Relaxed point defects in BeMg3Te4 (Pmn21)

Each is one defect in a periodic cell, named by the atoms that it adds and removes. Nearby atoms may have rearranged, and its site needn't be the most stable one. Unless it was free, the lattice is the bulk crystal's, which may come from another functional.

Cu in place of one Mg atom (Be6CuMg17Te24, charge -1), relaxed in r2SCAN:
48
Lattice="0 7.6652 -7.2451 8.8513 0 -7.2451 -8.8513 -7.6652 -7.2451" pbc="T T T"
Te 0.008 -1.346 -19.252
Mg 0.057 1.228 -18.161
Te 4.416 1.326 -15.65
Te 0.129 -6.56 -15.254
Te 2.021 -2.612 -15.265
Te -2.051 -2.462 -15.3
Te 0.01 1.014 -15.344
Te 6.828 5.22 -15.321
Mg -2.121 -5.152 -14.478
Be 0.045 -1.346 -14.51
Mg -4.434 -1.125 -14.516
Mg -2.238 2.489 -14.533
Mg 2.188 2.522 -14.501
Te 0.009 -1.354 -12.017
Te 2.407 -5.212 -11.825
Te -2.389 -5.212 -11.673
Te -4.435 -1.046 -11.697
Te 4.419 -1.036 -11.714
Te -2.389 2.459 -11.712
Te 2.392 2.466 -11.697
Te 6.47 2.463 -11.695
Te 4.431 6.639 -11.688
Mg 2.237 -2.599 -10.901
Mg -2.233 -2.535 -10.869
Mg -0.009 1.192 -10.895
Be -4.469 1.312 -10.9
Be 4.428 1.295 -10.868
Mg 2.229 5.144 -10.863
Be -4.446 -6.347 -10.802
Mg -6.632 -2.539 -10.794
Mg 6.629 5.14 -10.848
Te 4.454 1.349 -8.391
Te -4.545 -6.248 -8.348
Te -2.035 -2.473 -8.065
Te 2.041 -2.465 -8.081
Te 0.009 1.043 -8.086
Te 2.044 5.211 -8.075
Mg -4.49 -1.258 -7.29
Mg 4.432 -1.195 -7.253
Mg -2.203 2.533 -7.253
Cu -6.642 -5.14 -7.212
Be -0.001 -1.298 -7.248
Mg 2.216 2.543 -7.24
Be 0.027 6.43 -7.246
Te -0.001 -1.319 -4.767
Te 2.387 2.469 -4.458
Mg -2.235 -2.533 -3.633
Mg 0.017 1.217 -3.546

Cu in place of one Mg atom (Be6CuMg17Te24, charge +1, atomic moments summing to 1.3 μB), relaxed in r2SCAN:
48
Lattice="0 7.6652 -7.2451 8.8513 0 -7.2451 -8.8513 -7.6652 -7.2451" pbc="T T T"
Te 0.014 -1.334 -19.248
Mg 0.004 1.218 -18.13
Te 4.399 1.329 -15.659
Te 2.034 -2.635 -15.27
Te -2.067 -2.439 -15.313
Te 0.008 0.969 -15.326
Te 6.858 5.26 -15.319
Mg -4.468 -1.169 -14.485
Mg -2.227 2.511 -14.492
Mg 2.184 2.53 -14.464
Mg -2.151 -5.108 -14.444
Be -0.017 -1.375 -14.446
Te -0.001 -1.363 -12.003
Te 2.379 -5.199 -11.817
Te -2.408 -5.203 -11.659
Te -4.445 -1.032 -11.692
Te 4.427 -1.04 -11.708
Te -2.398 2.46 -11.704
Te 2.392 2.455 -11.68
Te 6.466 2.469 -11.708
Te 4.423 6.641 -11.687
Be -4.475 -6.353 -10.877
Mg -2.238 -2.527 -10.859
Mg 2.236 -2.546 -10.857
Mg -0.003 1.194 -10.888
Be -4.439 1.307 -10.887
Be 4.431 1.294 -10.874
Mg 2.224 5.132 -10.886
Mg 6.615 5.138 -10.873
Mg -6.627 -2.56 -10.847
Te -4.603 -6.229 -8.399
Te 4.494 1.345 -8.404
Te -2.017 -2.485 -8.074
Te 2.049 -2.469 -8.069
Te 0.007 1.031 -8.094
Te 2.049 5.208 -8.093
Te -8.692 -6.54 -8.047
Mg -4.411 -1.241 -7.25
Mg -2.181 2.547 -7.26
Mg 2.228 2.523 -7.286
Cu -6.625 -5.149 -7.164
Be 0.021 -1.295 -7.243
Mg 4.439 -1.19 -7.248
Be 0.08 6.394 -7.211
Te 0.001 -1.337 -4.777
Te 2.378 2.47 -4.497
Mg -2.227 -2.526 -3.628
Mg 0.008 1.211 -3.645

Cu in place of one Mg atom (Be6CuMg17Te24, charge +3), relaxed in r2SCAN:
48
Lattice="0 7.6652 -7.2451 8.8513 0 -7.2451 -8.8513 -7.6652 -7.2451" pbc="T T T"
Te -0.019 -1.097 -19.275
Te 2.261 2.266 -18.92
Cu 0.02 1.187 -18.06
Te 4.415 1.316 -15.637
Te 0.023 1.015 -15.503
Te 0.013 -6.593 -15.417
Te -2.049 -2.451 -15.311
Te 2.037 -2.447 -15.305
Te 6.828 5.232 -15.284
Mg -2.176 -5.159 -14.509
Be -0.012 -1.32 -14.486
Mg -4.445 -1.193 -14.501
Mg -2.155 2.539 -14.456
Mg 2.194 2.556 -14.465
Te 0.02 -1.336 -12.053
Te -2.207 -5.399 -11.682
Te -4.376 -1.097 -11.703
Te 4.43 -1.048 -11.694
Te -2.461 2.469 -11.687
Te 2.359 2.464 -11.691
Te 6.446 2.495 -11.693
Te 4.382 6.66 -11.719
Mg 2.214 -2.605 -10.867
Mg -0.045 1.206 -10.861
Be 4.366 1.286 -10.856
Mg 6.586 5.178 -10.852
Be -4.378 -6.391 -10.812
Mg -2.136 -2.618 -10.849
Mg -6.617 -2.483 -10.832
Be -4.426 1.206 -10.82
Mg 2.184 5.117 -10.83
Te -4.395 -6.303 -8.385
Te 4.398 1.371 -8.407
Te -1.998 -2.479 -8.089
Te 2.036 -2.465 -8.102
Te -0.016 1.035 -8.078
Te 2.002 5.249 -8.04
Be 0.026 -1.283 -7.256
Mg 4.428 -1.177 -7.283
Be -0.01 6.465 -7.26
Mg -6.668 -5.144 -7.234
Mg -4.394 -1.22 -7.237
Mg -2.198 2.566 -7.23
Mg 2.181 2.576 -7.247
Te -0.004 -1.347 -4.803
Te 2.46 2.52 -4.46
Mg 0.018 1.207 -3.718
Mg -2.222 -2.532 -3.579

Cu in place of one Mg atom (Be6CuMg17Te24, atomic moments summing to 0.7 μB), relaxed in r2SCAN:
48
Lattice="0 7.6652 -7.2451 8.8513 0 -7.2451 -8.8513 -7.6652 -7.2451" pbc="T T T"
Te 0.015 -1.356 -19.241
Mg 0.028 1.202 -18.136
Te 4.401 1.358 -15.664
Te 2.055 -2.594 -15.267
Te -2.042 -2.448 -15.304
Te -0.027 1.005 -15.324
Te 6.84 5.233 -15.323
Be 0.024 -1.339 -14.471
Mg -4.464 -1.168 -14.5
Mg -2.263 2.537 -14.509
Mg 2.171 2.532 -14.484
Mg -2.107 -5.122 -14.448
Te 0.003 -1.35 -12.007
Te 2.363 -5.195 -11.812
Te -2.394 -5.213 -11.66
Te -4.437 -1.04 -11.699
Te 4.421 -1.035 -11.711
Te -2.405 2.461 -11.711
Te 2.398 2.454 -11.689
Te 6.483 2.453 -11.695
Te 4.43 6.629 -11.687
Be -4.465 -6.358 -10.863
Mg 2.235 -2.567 -10.879
Mg -2.233 -2.529 -10.865
Mg -0.009 1.199 -10.892
Be -4.465 1.306 -10.905
Be 4.441 1.293 -10.868
Mg 2.226 5.13 -10.877
Mg 6.627 5.127 -10.859
Mg -6.617 -2.548 -10.815
Te -4.601 -6.259 -8.389
Te 4.506 1.349 -8.39
Te -2.041 -2.458 -8.071
Te 2.04 -2.462 -8.072
Te 0.01 1.04 -8.088
Te 2.047 5.185 -8.084
Te -8.668 -6.598 -8.016
Mg -4.454 -1.205 -7.274
Mg 4.436 -1.197 -7.252
Mg -2.193 2.541 -7.256
Mg 2.234 2.515 -7.267
Cu -6.652 -5.112 -7.206
Be 0.004 -1.292 -7.247
Be 0.048 6.381 -7.223
Te -0.001 -1.334 -4.77
Te 2.385 2.473 -4.48
Mg -2.237 -2.53 -3.633
Mg 0.033 1.203 -3.602

Cu in place of one Mg atom (Be6CuMg17Te24, charge +2, atomic moments summing to 0.7 μB), loosely relaxed in r2SCAN:
48
Lattice="0 7.6652 -7.2451 8.8513 0 -7.2451 -8.8513 -7.6652 -7.2451" pbc="T T T"
Te -0.069 -1.346 -19.291
Te 2.483 2.481 -18.937
Mg 0.079 1.232 -18.176
Te 4.362 1.184 -15.619
Te 0.369 -5.415 -15.488
Te 1.674 -2.771 -15.423
Te 0.048 0.961 -15.369
Te -2.272 -2.287 -15.324
Te 6.728 5.11 -15.349
Be -0.197 -1.317 -14.467
Mg -2.151 2.466 -14.464
Mg -2.273 -4.888 -14.374
Mg -4.646 -1.062 -14.406
Mg 2.205 2.493 -14.432
Te -0.014 -1.409 -12.03
Te 4.411 -1.079 -11.671
Te -2.359 2.4 -11.682
Te 2.411 2.42 -11.652
Te 6.455 2.478 -11.743
Te 4.38 6.65 -11.666
Te -2.347 -5.215 -11.642
Te -4.449 -1.061 -11.64
Mg -6.667 -2.57 -11.006
Be -4.424 -6.35 -10.887
Mg 0.024 1.131 -10.884
Be 4.473 1.27 -10.885
Mg 2.183 5.111 -10.937
Mg 6.538 5.129 -10.875
Mg -2.227 -2.547 -10.823
Mg 2.213 -2.545 -10.801
Be -4.388 1.252 -10.83
Te -4.523 -6.219 -8.401
Te 4.624 1.299 -8.417
Te 0.041 1.001 -8.087
Te 1.987 5.205 -8.127
Te -1.953 -2.536 -8.039
Te 2.05 -2.497 -8.013
Mg 2.312 2.476 -7.415
Mg -2.226 2.405 -7.291
Mg -4.245 -1.293 -7.158
Be 0.044 -1.298 -7.19
Mg 4.407 -1.205 -7.199
Be -0.076 5.679 -7.077
Cu -6.31 -5.069 -6.964
Te -0.024 -1.259 -4.714
Te 2.511 2.498 -4.629
Mg 0.095 1.394 -3.835
Mg -2.22 -2.581 -3.669
